Relaxed point defects in MgZnSe2 (Pmn21)

Each is one defect in a periodic cell, named by the atoms that it adds and removes. Nearby atoms may have rearranged, and its site needn't be the most stable one. Unless it was free, the lattice is the bulk crystal's, which may come from another functional.

One Se vacancy (Mg12Se23Zn12, charge +2), relaxed in r2SCAN+rVV10:
47
Lattice="0 8.203 -5.7825 0 8.203 5.7825 12.239 0 0" pbc="T T T"
Se 4.12 7.127 -4.414
Se 8.12 7.124 -4.414
Se 0 7.059 -4.332
Mg 2.118 7.108 -2.919
Mg 6.12 7.131 -2.86
Mg 10.121 7.103 -2.919
Zn 6.118 11.328 -2.881
Zn 2.559 11.332 -2.507
Zn 9.677 11.328 -2.506
Se 2.023 9.256 -1.51
Se 6.117 9.303 -1.528
Se 10.21 9.25 -1.508
Se 2.081 5.047 -1.361
Se 6.12 5.048 -1.377
Se 10.157 5.042 -1.361
Se 6.119 13.253 -1.379
Se 2.033 13.319 -1.337
Se 10.205 13.315 -1.338
Mg 12.237 0.636 -0.28
Zn -0.001 5.552 -0.342
Mg 4.111 1.047 -0.004
Mg 8.125 1.044 -0.004
Zn 4.13 5.127 0.041
Zn 8.107 5.121 0.041
Mg 4.104 9.275 0.014
Mg 8.13 9.272 0.015
Mg 12.236 9.323 0.033
Zn 4.12 13.297 0.046
Zn 8.118 13.295 0.045
Zn 0 13.228 0.063
Se -0.001 7.144 1.409
Se 4.117 7.133 1.369
Se 8.121 7.129 1.369
Se 4.101 3.141 1.483
Se 8.135 3.136 1.484
Se 4.076 11.348 1.516
Se 8.16 11.346 1.515
Se 0 11.336 1.561
Mg 2.107 7.132 2.85
Mg 10.13 7.128 2.849
Mg 6.119 7.133 2.923
Zn 2.051 11.326 2.888
Zn 6.119 11.32 2.9
Zn 10.186 11.322 2.885
Se 2.077 9.288 4.253
Se 6.118 9.296 4.254
Se 10.158 9.285 4.251

One Se vacancy (Mg12Se23Zn12, charge -2), relaxed in r2SCAN+rVV10:
47
Lattice="0 8.203 -5.7825 0 8.203 5.7825 12.239 0 0" pbc="T T T"
Se 0.046 7.13 -4.41
Se 4.002 7.051 -4.4
Se 8.156 7.184 -4.378
Zn 1.635 10.814 -3.534
Mg 6.07 7.146 -2.918
Mg 10.255 7.232 -2.889
Zn 6.114 11.339 -2.871
Mg 1.989 6.972 -2.748
Se 10.315 9.526 -1.718
Se 2.101 9.193 -1.501
Se 6.155 9.281 -1.489
Se 1.974 13.05 -1.53
Se 6.077 5.087 -1.388
Se 10.188 5.155 -1.365
Se 6.112 13.283 -1.34
Se 10.184 13.355 -1.341
Se 1.867 4.925 -1.183
Mg 0.03 9.277 -0.058
Mg 8.307 9.354 -0.117
Zn 3.951 13.243 -0.074
Mg 4.066 1.035 0.003
Mg 8.197 1.165 0.026
Zn 4.007 4.971 0.01
Zn 8.141 5.14 -0.011
Mg 4.088 9.223 0.035
Zn 0.051 13.308 -0.022
Zn 8.168 13.325 0.054
Mg 0.269 1.361 0.33
Zn 11.684 4.703 0.74
Se 4.11 7.048 1.392
Se 12.217 7.132 1.379
Se 8.254 7.226 1.37
Se 4.123 3.067 1.533
Se 8.116 3.231 1.521
Se 0.014 11.342 1.515
Se 4.07 11.332 1.519
Se 8.19 11.344 1.536
Zn 10.461 3.538 2.491
Mg 2.02 7.014 2.895
Mg 6.178 7.118 2.86
Zn 6.119 11.326 2.906
Mg 10.279 7.285 3.01
Zn 2.037 11.315 2.979
Zn 10.244 11.389 2.964
Se 2.055 9.199 4.231
Se 6.156 9.265 4.268
Se 10.367 9.431 4.468

One Mg vacancy (Mg11Se24Zn12, charge -2), relaxed in r2SCAN+rVV10:
47
Lattice="0 8.203 -5.7825 0 8.203 5.7825 12.239 0 0" pbc="T T T"
Se 0.003 7.229 -4.494
Se 4.078 7.127 -4.404
Se 8.165 7.126 -4.403
Mg 1.952 7.123 -2.948
Mg 6.122 7.13 -2.904
Mg 10.292 7.121 -2.949
Zn 6.119 11.329 -2.892
Zn 1.92 11.361 -2.91
Zn 10.318 11.359 -2.912
Se 2.041 9.285 -1.525
Se 6.119 9.283 -1.503
Se 10.198 9.285 -1.526
Se 2.03 5.073 -1.381
Se 6.122 5.07 -1.362
Se 10.211 5.071 -1.384
Se 2.03 13.276 -1.368
Se 6.122 13.272 -1.371
Se 10.213 13.274 -1.37
Mg 3.98 1.083 -0.051
Mg 8.258 1.081 -0.052
Zn 4.048 5.07 0.016
Zn 8.196 5.068 0.017
Mg -0.001 9.266 0.001
Mg 4.057 9.275 0.003
Mg 8.182 9.274 0.003
Zn 4.057 13.285 0.016
Zn 8.187 13.283 0.016
Zn 0.001 4.981 0.09
Zn 0.002 13.355 0.119
Se 0.001 2.995 1.434
Se 0.001 7.099 1.367
Se 4.064 7.121 1.393
Se 8.175 7.12 1.393
Se 4.062 3.137 1.532
Se 8.176 3.134 1.533
Se 0.001 11.331 1.519
Se 4.071 11.339 1.528
Se 8.168 11.339 1.528
Mg 6.119 7.152 2.895
Zn 6.12 11.32 2.905
Mg 2.008 7.215 2.956
Mg 10.231 7.213 2.954
Zn 2.022 11.227 2.984
Zn 10.218 11.226 2.983
Se 6.119 9.293 4.298
Se 1.913 9.285 4.353
Se 10.324 9.283 4.351

One Mg vacancy (Mg11Se24Zn12, charge -1, atomic moments summing to 0.6 μB), relaxed in r2SCAN+rVV10:
47
Lattice="0 8.203 -5.7825 0 8.203 5.7825 12.239 0 0" pbc="T T T"
Se 12.224 7.229 -4.561
Se 4.076 7.111 -4.418
Se 8.151 7.107 -4.406
Mg 1.955 7.147 -2.987
Mg 10.273 7.138 -2.977
Mg 6.111 7.126 -2.896
Zn 1.964 11.319 -2.939
Zn 6.117 11.329 -2.876
Zn 10.275 11.313 -2.933
Se 2.036 9.277 -1.54
Se 6.12 9.281 -1.503
Se 10.202 9.273 -1.535
Se 2.026 5.102 -1.396
Se 6.121 5.071 -1.355
Se 10.215 5.105 -1.381
Se 2.023 13.235 -1.384
Se 10.221 13.229 -1.376
Se 6.122 13.258 -1.352
Mg 4.012 1.08 -0.017
Mg 8.206 1.078 0.01
Zn 4.05 5.09 0.017
Zn 8.186 5.092 0.024
Mg 0.002 9.27 -0.01
Mg 4.058 9.27 0.001
Mg 8.182 9.268 0.002
Zn 4.053 13.262 0.014
Zn 8.19 13.264 0.018
Zn 0.005 5.043 0.067
Zn 0.007 13.324 0.09
Se 12.234 3.051 1.415
Se 0.014 7.124 1.388
Se 4.066 7.127 1.409
Se 8.194 7.129 1.418
Se 4.077 3.145 1.521
Se 8.161 3.15 1.528
Se 0.005 11.328 1.532
Se 4.068 11.328 1.545
Se 8.183 11.324 1.553
Mg 6.126 7.133 2.907
Zn 6.122 11.321 2.919
Mg 2.019 7.189 2.973
Mg 10.254 7.164 2.968
Zn 2.016 11.272 2.988
Zn 10.239 11.287 2.994
Se 6.121 9.287 4.296
Se 1.931 9.301 4.368
Se 10.277 9.295 4.362

One Zn vacancy (Mg12Se24Zn11, charge -2), relaxed in r2SCAN+rVV10:
47
Lattice="0 8.203 -5.7825 0 8.203 5.7825 12.239 0 0" pbc="T T T"
Se 4.068 7.126 -4.403
Se 8.168 7.129 -4.404
Se -0.001 7.15 -4.407
Mg 6.118 7.107 -2.897
Zn 1.927 11.294 -2.903
Zn 6.118 11.318 -2.889
Zn 10.306 11.297 -2.903
Mg 2.024 7.059 -2.835
Mg 10.212 7.063 -2.837
Se 2.03 9.27 -1.503
Se 6.117 9.266 -1.511
Se 10.203 9.273 -1.503
Se 6.119 5.061 -1.36
Se 2.036 13.268 -1.377
Se 6.118 13.262 -1.363
Se 10.201 13.272 -1.377
Se 1.974 5.06 -1.321
Se 10.263 5.065 -1.32
Zn 4.002 5.068 -0.055
Zn 8.235 5.072 -0.056
Mg 4.051 1.092 0.004
Mg 8.182 1.095 0.004
Mg 4.06 9.247 0.004
Mg 8.173 9.25 0.004
Zn 4.056 13.279 0.016
Zn 8.18 13.281 0.016
Zn 12.238 13.297 0.034
Mg 12.237 1.166 0.053
Mg 12.236 9.215 0.077
Se 12.236 7.063 1.324
Se 4.077 7.102 1.391
Se 8.157 7.106 1.391
Se 4.067 3.145 1.536
Se 8.169 3.148 1.536
Se 12.237 3.237 1.473
Se 4.081 11.327 1.51
Se 8.155 11.329 1.512
Se 12.236 11.35 1.52
Mg 1.949 7.144 2.845
Mg 10.285 7.148 2.846
Mg 6.117 7.127 2.889
Zn 6.118 11.342 2.906
Zn 2.04 11.41 2.96
Zn 10.196 11.413 2.963
Se 2.033 9.29 4.262
Se 6.116 9.287 4.279
Se 10.201 9.291 4.265

One Zn vacancy (Mg12Se24Zn11, charge -1, atomic moments summing to 0.6 μB), relaxed in r2SCAN+rVV10:
47
Lattice="0 8.203 -5.7825 0 8.203 5.7825 12.239 0 0" pbc="T T T"
Se 4.054 7.12 -4.386
Se 8.18 7.122 -4.387
Se 12.236 7.13 -4.392
Mg 6.117 7.122 -2.896
Zn 1.98 11.335 -2.904
Zn 6.118 11.324 -2.871
Zn 10.259 11.336 -2.907
Mg 2.01 7.084 -2.822
Mg 10.22 7.088 -2.821
Se 2.014 9.301 -1.518
Se 6.115 9.278 -1.508
Se 10.214 9.305 -1.517
Se 6.115 5.063 -1.361
Se 2.033 13.284 -1.386
Se 6.12 13.269 -1.357
Se 10.206 13.286 -1.387
Se 2.033 5.04 -1.298
Se 10.196 5.041 -1.3
Mg -0.001 1.094 0.004
Mg 4.052 1.072 0.001
Mg 8.18 1.077 0.002
Zn 4.054 5.075 0.011
Zn 8.176 5.079 0.01
Mg 4.057 9.274 -0.004
Mg 8.173 9.279 -0.004
Zn 4.06 13.288 0.017
Zn 8.18 13.289 0.018
Zn 12.238 13.294 0.022
Mg 12.233 9.257 0.07
Se -0.001 7.052 1.249
Se 4.089 7.126 1.384
Se 8.151 7.13 1.382
Se 4.079 3.132 1.536
Se 8.156 3.137 1.536
Se 0 3.167 1.464
Se 4.073 11.344 1.525
Se 8.167 11.347 1.528
Se -0.001 11.368 1.541
Mg 1.955 7.126 2.8
Mg 10.283 7.13 2.802
Mg 6.119 7.136 2.9
Zn 6.119 11.333 2.907
Zn 2.037 11.365 2.97
Zn 10.207 11.362 2.968
Se 2.034 9.254 4.246
Se 10.2 9.257 4.248
Se 6.116 9.291 4.283

One interstitial Se atom (Mg12Se25Zn12, charge -2), loosely relaxed in r2SCAN+rVV10:
49
Lattice="0 8.203 -5.7825 0 8.203 5.7825 12.239 0 0" pbc="T T T"
Se 0.005 7.089 -4.446
Se 4.095 7.204 -4.435
Mg 6.361 7.44 -3.111
Se 8.692 9.273 -3.077
Zn 6.073 11.383 -3.079
Mg 2.04 7.173 -2.902
Mg 10.146 7.23 -2.94
Zn 2.03 11.303 -2.881
Zn 10.495 10.796 -2.535
Se 5.981 5.311 -1.646
Se 2.133 9.282 -1.467
Se 5.945 9.44 -1.49
Se 10.181 13.017 -1.491
Se 6.009 13.256 -1.488
Se 10.149 5.114 -1.434
Se 1.956 5.163 -1.297
Se 2.036 13.154 -1.262
Se 10.837 8.963 -0.917
Mg 8.335 9.285 -0.401
Zn 7.958 5.413 -0.224
Zn 8.078 12.962 -0.184
Mg 4.045 1.119 -0.063
Zn 4.096 5.179 -0.056
Mg 12.174 1.018 -0.046
Zn 12.122 13.229 0
Zn 12.099 5.054 0.079
Mg 4.092 9.327 0.101
Zn 4.123 13.313 0.065
Mg 8.165 1.148 0.189
Mg 0.499 9.173 0.516
Se 8.186 14.962 1
Se 7.881 3.562 1.162
Se 8.133 7.32 1.288
Se 3.97 3.2 1.405
Se 4.085 7.146 1.434
Se 8.144 11.167 1.448
Se 12.229 3.03 1.523
Se 0.017 11.405 1.649
Se 4.069 11.394 1.604
Se 0.087 6.916 1.66
Mg 10.096 7.024 2.891
Mg 6.185 7.202 2.896
Zn 10.12 11.305 2.924
Zn 6.178 11.371 2.927
Zn 2.043 11.457 2.997
Mg 2.147 7.005 3.068
Se 1.999 9.297 4.22
Se 10.12 9.235 4.26
Se 6.141 9.34 4.309

One interstitial Se atom (Mg12Se25Zn12, charge -1, atomic moments summing to 0.6 μB), loosely relaxed in r2SCAN+rVV10:
49
Lattice="0 8.203 -5.7825 0 8.203 5.7825 12.239 0 0" pbc="T T T"
Se 8.087 6.883 -4.547
Se 3.978 7.147 -4.479
Se 12.198 7.156 -4.397
Se 8.949 9.794 -3.302
Mg 6.069 7.196 -3.058
Mg 1.99 7.175 -2.876
Mg 10.1 7.375 -2.935
Zn 5.947 11.296 -2.931
Zn 2.026 11.309 -2.844
Zn 10.714 11.073 -2.441
Se 6.008 5.157 -1.548
Se 10.189 5.152 -1.457
Se 2.161 9.283 -1.453
Se 6.065 9.266 -1.539
Se 6.076 13.203 -1.422
Se 10.198 13.2 -1.38
Se 2 5.125 -1.341
Se 2.037 13.181 -1.269
Se 10.763 9.039 -0.989
Mg 8.336 9.331 -0.344
Zn 8.106 5.328 -0.185
Mg 4.055 1.09 -0.077
Mg 12.167 1.078 -0.003
Zn 4.075 5.089 -0.015
Zn 12.172 5.1 0.025
Zn 8.119 13.085 -0.038
Mg 8.123 1.015 0.05
Mg 4.167 9.253 0.069
Zn 4.105 13.245 0.054
Zn 12.186 13.314 0.06
Mg 0.473 9.199 0.458
Se 7.451 3.355 0.971
Se 8.174 7.244 1.276
Se 4.082 7.082 1.404
Se 0.063 3.131 1.51
Se 3.931 3.13 1.457
Se 8.153 11.196 1.471
Se 0.113 6.963 1.598
Se 4.086 11.325 1.567
Se 0.017 11.418 1.618
Mg 6.178 7.061 2.821
Mg 10.164 7.099 2.865
Zn 6.157 11.277 2.926
Zn 10.147 11.331 2.915
Zn 2.051 11.405 2.962
Mg 2.152 7.036 3.054
Se 6.097 9.189 4.208
Se 1.985 9.299 4.238
Se 10.143 9.269 4.249

One interstitial Mg atom (Mg13Se24Zn12, charge +2), relaxed in r2SCAN+rVV10:
49
Lattice="0 8.203 -5.7825 0 8.203 5.7825 12.239 0 0" pbc="T T T"
Se 0.036 7.13 -4.431
Se 4.053 7.127 -4.432
Se 8.166 7.2 -4.364
Mg 5.993 6.985 -2.883
Mg 10.338 6.991 -2.878
Mg 2.045 7.107 -2.886
Mg 8.162 9.273 -2.93
Zn 2.04 11.326 -2.853
Zn 6.005 11.436 -2.855
Zn 10.311 11.446 -2.862
Se 2.042 9.272 -1.535
Se 6.14 9.264 -1.48
Se 10.182 9.272 -1.481
Se 2.045 5.046 -1.382
Se 2.043 13.265 -1.39
Se 6.094 5.006 -1.33
Se 10.23 5.009 -1.328
Se 6.109 13.292 -1.321
Se 10.216 13.296 -1.32
Mg 8.16 1.117 -0.232
Zn 8.161 5.201 -0.09
Mg 0.026 1.078 -0.015
Mg 4.055 1.076 -0.015
Zn 0.056 5.074 0.034
Zn 4.034 5.071 0.034
Zn 8.162 13.197 -0.029
Zn 0.058 13.286 0.029
Zn 4.03 13.282 0.028
Mg 0.084 9.272 0.053
Mg 3.998 9.27 0.053
Mg 8.162 9.277 0.232
Se 0.012 7.11 1.359
Se 4.073 7.107 1.36
Se 8.162 7.069 1.435
Se 0.025 3.13 1.519
Se 4.057 3.127 1.52
Se 8.159 3.159 1.509
Se 4.067 11.349 1.507
Se 0.015 11.352 1.507
Se 8.162 11.406 1.592
Mg 2.042 7.129 2.89
Mg 6.077 7.106 2.884
Mg 10.246 7.108 2.884
Zn 2.04 11.316 2.913
Zn 6.068 11.319 2.9
Zn 10.254 11.321 2.902
Se 2.041 9.283 4.247
Se 6.066 9.271 4.216
Se 10.254 9.273 4.217

Se in place of one Mg atom (Mg11Se25Zn12, charge +2), relaxed in r2SCAN+rVV10:
48
Lattice="0 8.203 -5.7825 0 8.203 5.7825 12.239 0 0" pbc="T T T"
Se 12.234 7.035 -4.406
Se 4.073 7.097 -4.433
Se 8.16 7.096 -4.431
Mg 6.115 7.123 -2.906
Mg 2.111 7.155 -2.865
Mg 10.12 7.161 -2.861
Zn 6.119 11.315 -2.855
Zn 2.137 11.284 -2.835
Zn 10.109 11.297 -2.843
Se 2.033 9.278 -1.498
Se 6.116 9.272 -1.534
Se 10.201 9.287 -1.502
Se 2.053 5.096 -1.352
Se 6.117 5.09 -1.351
Se 2.049 13.234 -1.37
Se 10.188 13.24 -1.368
Se 10.184 5.101 -1.347
Se 6.117 13.234 -1.349
Zn -0.001 13.177 -0.076
Se 12.234 1.064 -0.002
Zn 0.001 5.141 -0.042
Mg 4.098 9.276 -0.004
Mg 8.137 9.275 -0.006
Mg 12.235 9.277 0.005
Zn 4.096 13.241 0.036
Zn 8.139 13.241 0.035
Mg 4.144 1.072 0.064
Mg 8.088 1.072 0.068
Zn 4.105 5.114 0.051
Zn 8.128 5.116 0.051
Se -0.001 7.118 1.39
Se 4.086 7.148 1.403
Se 8.154 7.15 1.406
Se 4.091 3.154 1.515
Se 8.147 3.155 1.515
Se 12.236 11.352 1.539
Se 0.002 3.198 1.552
Se 4.077 11.315 1.559
Se 8.158 11.314 1.556
Mg 2.042 7.037 2.857
Mg 10.197 7.043 2.861
Mg 6.119 7.103 2.923
Zn 6.119 11.36 2.949
Zn 2.038 11.45 2.874
Zn 10.196 11.464 2.873
Se 2.042 9.304 4.239
Se 10.193 9.313 4.241
Se 6.118 9.289 4.257

Se in place of one Mg atom (Mg11Se25Zn12, charge -2), relaxed in r2SCAN+rVV10:
48
Lattice="0 8.203 -5.7825 0 8.203 5.7825 12.239 0 0" pbc="T T T"
Se 0.102 7.155 -4.384
Se 8.184 7.21 -4.388
Se 4.114 7.12 -4.326
Mg 10.306 7.165 -2.962
Mg 6.171 7.172 -2.856
Mg 2.024 7.047 -2.842
Zn 2.042 11.306 -2.801
Zn 6.101 11.371 -2.812
Zn 10.213 11.353 -2.792
Se 2.066 9.238 -1.464
Se 10.203 9.271 -1.473
Se 6.095 5.068 -1.372
Se 10.197 5.112 -1.404
Se 6.15 9.314 -1.45
Se 2.078 4.971 -1.334
Se 2.062 13.247 -1.304
Se 6.088 13.345 -1.35
Se 10.23 13.254 -1.252
Se 10.95 1.71 -0.327
Mg 4.016 1.048 -0.003
Mg 8.445 1.192 0.03
Zn 0.005 4.945 0.017
Zn 8.151 5.005 -0.034
Mg 0.005 9.249 0.039
Mg 4.093 9.247 0.042
Zn 8.118 13.395 0.024
Zn 4.085 5.052 0.081
Mg 8.201 9.308 0.081
Zn 4.08 13.294 0.092
Zn 0.064 13.323 0.196
Se 0.14 7.043 1.315
Se 8.14 7.042 1.293
Se 4.149 7.106 1.431
Se 4.099 11.313 1.545
Se 8.119 11.457 1.492
Se 4.08 3.11 1.576
Se 8.124 3.201 1.628
Se 0.063 11.291 1.57
Se 0.002 3.166 1.663
Mg 10.302 6.799 2.699
Zn 6.127 11.297 2.944
Zn 10.246 11.34 2.914
Mg 2.1 7.141 2.969
Mg 6.206 7.238 2.953
Zn 2.094 11.151 3.018
Se 9.65 9.041 3.521
Se 1.985 9.198 4.36
Se 6.164 9.343 4.415

Se in place of one Mg atom (Mg11Se25Zn12, charge -4), loosely relaxed in r2SCAN+rVV10:
48
Lattice="0 8.203 -5.7825 0 8.203 5.7825 12.239 0 0" pbc="T T T"
Se 4.024 7.379 -4.341
Se 12.083 7.077 -4.172
Se 8.086 7.182 -4.179
Zn 1.748 10.656 -3.495
Mg 1.934 7.122 -2.831
Mg 5.982 7.256 -2.754
Mg 10.182 6.962 -2.653
Zn 6.041 11.336 -2.72
Zn 10.122 11.418 -2.747
Se 2.054 9.29 -1.453
Se 10.115 9.302 -1.506
Se 2.098 4.964 -1.408
Se 6.227 5.045 -1.414
Se 6.143 13.405 -1.362
Se 5.942 9.335 -1.261
Se 10.276 4.828 -1.227
Se 2.047 13.401 -1.235
Se 10.054 13.389 -1.203
Mg 3.662 1.182 -0.286
Zn 0.23 3.81 -0.157
Zn 4.171 4.815 -0.081
Mg 8.205 1.038 0.022
Mg 8.117 9.255 0.029
Mg 12.204 9.394 -0.016
Zn 4.07 13.647 -0.009
Se 1.173 1.571 0.116
Zn 8.21 4.982 0.087
Zn 12.237 13.455 0.107
Zn 8.079 13.406 0.167
Mg 3.826 9.278 0.471
Se 4.109 6.806 1.214
Se 12.071 7.247 1.169
Se 8.128 7.085 1.382
Se 4.222 11.677 1.378
Se 8.146 11.335 1.507
Se 12.155 11.413 1.5
Se 4.152 3.042 1.555
Se 8.091 3.086 1.637
Se 12.188 4.075 2.213
Mg 1.839 6.852 2.626
Zn 2.075 11.411 2.702
Mg 6.02 7.201 2.836
Mg 10.247 7.158 2.879
Zn 6.112 11.299 2.88
Se 2.789 9.166 3.017
Zn 10.143 11.175 2.956
Se 10.199 9.212 4.321
Se 6.103 9.306 4.331

Se in place of one Mg atom (Mg11Se25Zn12, charge -1, atomic moments summing to 0.6 μB), relaxed in r2SCAN+rVV10:
48
Lattice="0 8.203 -5.7825 0 8.203 5.7825 12.239 0 0" pbc="T T T"
Se 0.031 7.105 -4.354
Se 4.093 7.138 -4.373
Se 8.159 7.124 -4.343
Mg 2.046 7.116 -2.868
Mg 6.113 7.142 -2.858
Mg 10.247 7.086 -2.88
Zn 6.094 11.359 -2.853
Zn 2.09 11.326 -2.793
Zn 10.195 11.358 -2.789
Se 2.07 9.267 -1.473
Se 6.125 9.306 -1.496
Se 10.208 9.261 -1.499
Se 2.08 5.028 -1.367
Se 6.116 5.052 -1.369
Se 6.091 13.311 -1.368
Se 10.227 4.995 -1.343
Se 2.075 13.291 -1.342
Se 10.199 13.285 -1.279
Mg 4.007 1.069 -0.04
Se 11.107 1.344 0.03
Zn 0.065 4.991 0.041
Zn 8.149 5.038 0
Mg 0.009 9.274 0.014
Mg 4.1 9.269 0.039
Mg 8.175 9.275 0.005
Zn 8.104 13.35 0.02
Mg 8.349 1.103 0.107
Zn 4.088 5.069 0.051
Zn 0.052 13.323 0.072
Zn 4.083 13.299 0.073
Se 0.105 7.083 1.327
Se 8.168 7.086 1.334
Se 4.144 7.115 1.402
Se 4.076 3.124 1.539
Se 0.06 11.342 1.517
Se 4.111 11.336 1.541
Se 8.116 11.384 1.468
Se 8.147 3.186 1.598
Se 0.016 3.211 1.7
Mg 10.284 6.914 2.749
Zn 10.212 11.404 2.775
Mg 2.104 7.188 2.935
Mg 6.176 7.204 2.937
Zn 2.098 11.211 2.98
Zn 6.132 11.277 2.951
Se 9.794 9.19 3.752
Se 1.976 9.254 4.315
Se 6.165 9.306 4.393

Se in place of one Mg atom (Mg11Se25Zn12, charge -3, atomic moments summing to 0.7 μB), relaxed in r2SCAN+rVV10:
48
Lattice="0 8.203 -5.7825 0 8.203 5.7825 12.239 0 0" pbc="T T T"
Se 12.097 7.086 -4.3
Se 4.024 7.28 -4.348
Se 8.122 7.175 -4.226
Zn 1.847 10.815 -3.407
Mg 1.9 7.083 -2.906
Mg 6.032 7.204 -2.824
Zn 6.123 11.405 -2.767
Mg 10.224 6.984 -2.731
Zn 10.076 11.383 -2.735
Se 2.019 9.256 -1.538
Se 10.139 9.276 -1.507
Se 2.112 4.981 -1.443
Se 6.185 5.063 -1.395
Se 6.075 9.335 -1.42
Se 10.261 4.861 -1.287
Se 2.051 13.266 -1.267
Se 6.122 13.39 -1.324
Se 10.058 13.351 -1.222
Zn 0.171 4.01 -0.207
Mg 3.76 1.211 -0.051
Mg 8.236 1.03 -0.009
Zn 4.136 5.004 -0.036
Mg 8.151 9.245 0.043
Mg 12.213 9.368 -0.013
Zn 4.034 13.499 0.019
Zn 8.211 5.02 0.058
Mg 3.99 9.304 0.061
Zn 12.237 13.38 0.083
Se 1.097 1.736 0.169
Zn 8.093 13.386 0.165
Se 12.086 7.21 1.166
Se 4.038 7.04 1.28
Se 8.097 7.084 1.398
Se 4.185 11.47 1.419
Se 8.122 11.325 1.523
Se 12.185 11.373 1.521
Se 8.116 3.102 1.573
Se 4.172 3.184 1.582
Se 12.142 4.017 2.174
Mg 1.798 6.825 2.688
Zn 2.086 11.323 2.738
Mg 10.234 7.144 2.87
Mg 6.013 7.214 2.89
Zn 10.142 11.154 2.946
Zn 6.113 11.27 2.94
Se 2.483 9.104 3.554
Se 10.237 9.2 4.305
Se 6.085 9.301 4.384

Mg in place of one Se atom (Mg13Se23Zn12, charge +2), loosely relaxed in r2SCAN+rVV10:
48
Lattice="0 8.203 -5.7825 0 8.203 5.7825 12.239 0 0" pbc="T T T"
Se 4.071 7.077 -4.481
Se 8.163 7.077 -4.477
Se -0.001 7.211 -4.48
Mg 2.035 7.062 -2.982
Mg 6.116 7.067 -2.957
Mg 10.202 7.064 -2.984
Zn 6.116 11.25 -2.883
Zn 2.344 11.138 -2.787
Zn 9.838 11.156 -2.75
Se 6.12 9.212 -1.57
Se 2.02 9.166 -1.509
Se 10.214 9.172 -1.512
Se 2.003 13.204 -1.452
Se 2.086 5.03 -1.416
Se 6.123 5.034 -1.394
Se 10.161 5.032 -1.417
Se 6.12 13.208 -1.429
Se 10.243 13.216 -1.444
Zn 0.005 5.107 -0.252
Mg 4.105 1.023 -0.079
Mg 8.146 1.023 -0.075
Zn 4.104 5.086 0.011
Zn 8.142 5.094 0.006
Mg 4.115 9.214 -0.024
Mg 8.122 9.21 -0.019
Mg 12.237 9.26 0.026
Zn 4.162 13.223 0.036
Zn 8.071 13.224 0.04
Zn 0.01 13.304 0.076
Mg 0.014 1.408 0.217
Se 4.131 3.089 1.445
Se 8.1 3.095 1.439
Se 0.008 6.986 1.416
Se 4.065 7.095 1.382
Se 8.195 7.093 1.389
Se 0.004 11.338 1.506
Se 4.076 11.285 1.482
Se 8.169 11.284 1.483
Mg 12.229 4.447 2.499
Mg 6.127 7.094 2.856
Zn 2.06 11.283 2.873
Zn 6.123 11.302 2.875
Zn 10.189 11.286 2.873
Mg 2.092 7.22 2.952
Mg 10.167 7.234 2.96
Se 6.127 9.253 4.196
Se 1.97 9.343 4.34
Se 10.284 9.353 4.35

Mg in place of one Se atom (Mg13Se23Zn12, charge +4), relaxed in r2SCAN+rVV10:
48
Lattice="0 8.203 -5.7825 0 8.203 5.7825 12.239 0 0" pbc="T T T"
Se 4.212 7.098 -4.573
Se 8.004 7.101 -4.58
Se 12.233 7.164 -4.104
Mg 2.353 7.14 -3.033
Mg 9.867 7.127 -3.049
Mg 6.11 7.1 -2.868
Zn 2.166 11.259 -2.876
Zn 10.062 11.269 -2.896
Zn 6.116 11.221 -2.748
Se 1.954 9.155 -1.398
Se 6.111 9.199 -1.412
Se 10.248 9.158 -1.423
Se 6.119 13.204 -1.386
Se 6.117 5.071 -1.295
Se 2.027 5.185 -1.289
Se 10.228 5.202 -1.275
Mg 12.212 7.351 -1.337
Se 1.955 13.095 -1.203
Se 10.296 13.092 -1.204
Mg 12.212 10.704 -0.762
Zn 0.014 4.47 -0.21
Mg 4.143 1.136 -0.014
Mg 8.09 1.137 -0.023
Zn 4.146 13.145 0.048
Zn 8.096 13.153 0.037
Mg 12.237 1.017 0.144
Zn 8.096 5.093 0.147
Mg 4.083 9.254 0.137
Mg 8.14 9.269 0.137
Zn 4.134 5.075 0.152
Zn 0.017 13.349 0.385
Se 3.997 7.092 1.473
Se 8.273 7.104 1.472
Se 4.126 3.106 1.581
Se 8.1 3.116 1.566
Se 4.095 11.328 1.619
Se 8.163 11.343 1.624
Se -0.001 3.083 1.684
Se 0.008 11.299 1.683
Mg 6.136 7.08 2.876
Zn 2.089 11.326 2.952
Zn 6.126 11.331 2.998
Zn 10.176 11.347 2.96
Mg 2.449 7.084 3.409
Mg 9.837 7.09 3.396
Se 6.114 9.252 4.214
Se 1.993 9.337 4.391
Se 10.244 9.347 4.392

Mg in place of one Se atom (Mg13Se23Zn12, charge -2), relaxed in r2SCAN+rVV10:
48
Lattice="0 8.203 -5.7825 0 8.203 5.7825 12.239 0 0" pbc="T T T"
Se 4.071 7.157 -4.511
Se 8.129 7.185 -4.473
Se 12.224 7.332 -4.473
Zn 1.885 10.641 -3.314
Zn 10.393 10.811 -3.206
Mg 2.013 7.238 -2.974
Mg 10.202 7.225 -2.962
Mg 6.091 7.131 -2.947
Zn 6.129 11.327 -2.873
Se 2.18 5.168 -1.54
Se 10.119 5.178 -1.494
Se 6.109 9.249 -1.503
Se 1.933 13.188 -1.459
Se 10.241 13.221 -1.418
Se 6.143 5.125 -1.344
Se 2.077 9.148 -1.293
Se 10.148 9.166 -1.319
Se 6.116 13.238 -1.324
Zn 0.057 4.515 -0.306
Mg 4.06 1.157 -0.062
Mg 8.147 1.176 -0.04
Zn 4.062 5.067 0.025
Zn 3.997 13.267 -0.048
Zn 8.218 13.3 -0.002
Zn 8.224 5.095 0.05
Mg 4.135 9.2 0.097
Mg 8.094 9.218 0.084
Mg 12.225 9.184 0.136
Zn 12.214 13.421 0.068
Mg 0.013 1.898 0.57
Se 4.163 3.134 1.526
Se 8.113 3.158 1.548
Se 12.222 6.987 1.513
Se 4.058 7.072 1.497
Se 8.186 7.106 1.506
Se 4.088 11.351 1.492
Se 8.151 11.354 1.508
Se 12.227 11.387 1.519
Mg 0.05 4.328 2.263
Zn 2.046 11.337 2.907
Zn 6.119 11.415 2.9
Zn 10.187 11.361 2.936
Mg 6.119 7.09 2.95
Mg 1.996 7.235 3.057
Mg 10.234 7.257 3.092
Se 6.113 9.323 4.205
Se 1.919 9.408 4.382
Se 10.307 9.437 4.429
